Relaxed structures from a DFT study of O2 adsorbed on Ir(111) precovered with 1.9 (EtCp) per nm²

They can include metastable forms and reference structures, such as a clean host or a free molecule. Learned potentials proposed many of the starting structures, and made any amorphous part.

A slab (C21H27Ir150), relaxed in rev-vdW-DF2 with the first 100 atoms held:
198
Lattice="13.643 0 0 -6.8215 11.8152 0 0 0 30" pbc="T T F"
Ir 1.364 0.788 6
Ir 4.093 0.788 6
Ir 6.821 0.788 6
Ir 9.55 0.788 6
Ir 12.279 0.788 6
Ir 0 3.151 6
Ir 2.729 3.151 6
Ir 5.457 3.151 6
Ir 8.186 3.151 6
Ir 10.914 3.151 6
Ir -1.364 5.514 6
Ir 1.364 5.514 6
Ir 4.093 5.514 6
Ir 6.822 5.514 6
Ir 9.55 5.514 6
Ir -2.729 7.877 6
Ir 0 7.877 6
Ir 2.729 7.877 6
Ir 5.457 7.877 6
Ir 8.186 7.877 6
Ir -4.093 10.24 6
Ir -1.364 10.24 6
Ir 1.364 10.24 6
Ir 4.093 10.24 6
Ir 6.822 10.24 6
Ir 0 0 8.228
Ir 2.729 0 8.228
Ir 5.457 0 8.228
Ir 8.186 0 8.228
Ir 10.914 0 8.228
Ir -1.364 2.363 8.228
Ir 1.364 2.363 8.228
Ir 4.093 2.363 8.228
Ir 6.822 2.363 8.228
Ir 9.55 2.363 8.228
Ir -2.729 4.726 8.228
Ir 0 4.726 8.228
Ir 2.729 4.726 8.228
Ir 5.457 4.726 8.228
Ir 8.186 4.726 8.228
Ir -4.093 7.089 8.228
Ir -1.364 7.089 8.228
Ir 1.364 7.089 8.228
Ir 4.093 7.089 8.228
Ir 6.821 7.089 8.228
Ir -5.457 9.452 8.228
Ir -2.729 9.452 8.228
Ir 0 9.452 8.228
Ir 2.729 9.452 8.228
Ir 5.457 9.452 8.228
Ir 0 1.575 10.456
Ir 2.729 1.575 10.456
Ir 5.457 1.575 10.456
Ir 8.186 1.575 10.456
Ir 10.914 1.575 10.456
Ir -1.364 3.938 10.456
Ir 1.364 3.938 10.456
Ir 4.093 3.938 10.456
Ir 6.822 3.938 10.456
Ir 9.55 3.938 10.456
Ir -2.729 6.301 10.456
Ir 0 6.301 10.456
Ir 2.729 6.301 10.456
Ir 5.457 6.301 10.456
Ir 8.186 6.301 10.456
Ir -4.093 8.665 10.456
Ir -1.364 8.665 10.456
Ir 1.364 8.665 10.456
Ir 4.093 8.665 10.456
Ir 6.821 8.665 10.456
Ir -5.457 11.027 10.456
Ir -2.729 11.027 10.456
Ir 0 11.027 10.456
Ir 2.729 11.027 10.456
Ir 5.457 11.027 10.456
Ir 1.364 0.788 12.684
Ir 4.093 0.788 12.684
Ir 6.821 0.788 12.684
Ir 9.55 0.788 12.684
Ir 12.279 0.788 12.684
Ir 0 3.151 12.684
Ir 2.729 3.151 12.684
Ir 5.457 3.151 12.684
Ir 8.186 3.151 12.684
Ir 10.914 3.151 12.684
Ir -1.364 5.514 12.684
Ir 1.364 5.514 12.684
Ir 4.093 5.514 12.684
Ir 6.822 5.514 12.684
Ir 9.55 5.514 12.684
Ir -2.729 7.877 12.684
Ir 0 7.877 12.684
Ir 2.729 7.877 12.684
Ir 5.457 7.877 12.684
Ir 8.186 7.877 12.684
Ir -4.093 10.24 12.684
Ir -1.364 10.24 12.684
Ir 1.364 10.24 12.684
Ir 4.093 10.24 12.684
Ir 6.822 10.24 12.684
Ir 5.455 0 14.893
Ir 8.186 0 14.892
Ir -1.357 2.359 14.904
Ir 1.363 2.358 14.9
Ir 4.091 2.376 14.91
Ir 6.819 2.38 14.903
Ir 9.552 2.365 14.893
Ir -2.727 4.743 14.91
Ir -0.001 4.739 14.908
Ir 2.739 4.714 14.914
Ir 5.456 4.72 14.911
Ir 8.177 4.716 14.908
Ir -4.083 7.075 14.916
Ir -1.363 7.084 14.917
Ir 1.354 7.074 14.915
Ir 4.103 7.082 14.904
Ir 6.817 7.085 14.906
Ir -2.728 9.441 14.896
Ir -0.008 9.438 14.9
Ir 2.731 9.448 14.893
Ir -5.457 9.464 14.908
Ir 5.464 9.463 14.903
Ir -4.107 11.8 14.916
Ir 4.108 11.8 14.911
Ir 6.823 11.809 14.91
Ir 5.465 1.534 17.045
Ir 6.819 8.639 17.049
Ir -4.103 8.667 17.049
Ir 2.74 1.579 17.057
Ir 8.2 1.561 17.07
Ir 10.882 1.59 17.054
Ir -1.369 3.908 17.05
Ir 1.366 3.927 17.066
Ir 9.547 3.913 17.071
Ir 2.719 6.315 17.055
Ir 8.198 6.309 17.055
Ir 1.397 8.685 17.057
Ir 4.076 8.663 17.069
Ir -2.709 11.028 17.065
Ir 0.007 11.039 17.079
Ir 2.707 11.021 17.076
Ir 0.003 1.602 17.151
Ir 5.458 6.327 17.163
Ir -1.362 8.703 17.163
Ir 4.068 3.932 17.273
Ir 6.848 3.929 17.271
Ir -2.751 6.301 17.284
Ir 0.026 6.301 17.265
Ir -5.435 11.019 17.274
Ir 5.425 11.026 17.261
C 0.013 1.036 19.21
C 5.459 5.746 19.219
C -0.164 7.208 19.246
C -1.347 8.14 19.23
C 1.183 0.091 19.26
C 12.458 0.127 19.253
C 4.717 3.448 19.31
C 6.207 3.45 19.309
C 4.276 4.816 19.265
C 6.644 4.819 19.264
C -2.091 5.84 19.315
C -0.601 5.84 19.304
C -2.53 7.21 19.28
C 7.542 10.545 19.307
C 6.053 10.569 19.306
H -2.653 10.724 19.509
H 11.503 0.484 19.648
H 0.792 7.553 19.648
H 2.141 0.413 19.677
H 6.782 2.63 19.742
H -0.024 5.028 19.747
H 3.321 5.156 19.674
H 7.599 5.158 19.67
H -3.488 7.537 19.688
H -5.543 9.718 19.748
H 4.148 2.629 19.751
H -2.66 5.021 19.758
H 5.463 9.767 19.751
H -0.864 2.817 20.016
H 0.905 2.828 19.985
H 4.584 7.538 20.013
H 6.353 7.522 20.018
H -0.358 9.85 20.058
C 0.027 2.191 20.2
C 5.463 6.899 20.213
C -1.253 9.244 20.283
C -2.461 10.158 20.442
H -3.377 9.598 20.687
H -2.287 10.888 21.247
H -1.058 8.746 21.256
C 0.054 1.725 21.662
C 5.456 6.429 21.674
H 0.955 1.128 21.874
H 12.821 1.103 21.9
H 4.562 5.827 21.896
H 6.339 5.811 21.9
H 0.053 2.585 22.347
H 5.462 7.288 22.361
